Relaxed crystal structures

CaPt5Si2 (Immm), relaxed in r2SCAN:
{"group": "Immm", "cell": {"a": 3.881, "b": 6.984, "c": 9.771}, "sites": [["Ca", "2a", 0, 0, 0], ["Pt", "2d", 0.5, 0, 0.5], ["Pt", "8l", 0, 0.2008, 0.3504], ["Si", "4j", 0.5, 0, 0.2555]]}

CaScPt2 (P4/mmm), relaxed in r2SCAN:
{"group": "P4/mmm", "cell": {"a": 3.324, "c": 6.98}, "sites": [["Ca", "1a", 0, 0, 0], ["Sc", "1b", 0, 0, 0.5], ["Pt", "2h", 0.5, 0.5, 0.2838]]}

Ca6Pt5 (Immm), relaxed in r2SCAN:
{"group": "Immm", "cell": {"a": 4.887, "b": 6.965, "c": 14.67}, "sites": [["Ca", "4g", 0, 0.2484, 0], ["Ca", "8l", 0, 0.2508, 0.332], ["Pt", "2b", 0, 0.5, 0.5], ["Pt", "4i", 0, 0, 0.1663], ["Pt", "4j", 0.5, 0, 0.3332]]}

Ca2PdPt2 (Immm), relaxed in r2SCAN:
{"group": "Immm", "cell": {"a": 4.523, "b": 5.428, "c": 8.492}, "sites": [["Ca", "4i", 0, 0, 0.3028], ["Pd", "2b", 0, 0.5, 0.5], ["Pt", "4g", 0, 0.2587, 0]]}

CaPt5Si2 (I4/mmm), relaxed in r2SCAN:
{"group": "I4/mmm", "cell": {"a": 4.138, "c": 14.491}, "sites": [["Ca", "2a", 0, 0, 0], ["Pt", "2b", 0, 0, 0.5], ["Pt", "8g", 0, 0.5, 0.151], ["Si", "4e", 0, 0, 0.2531]]}
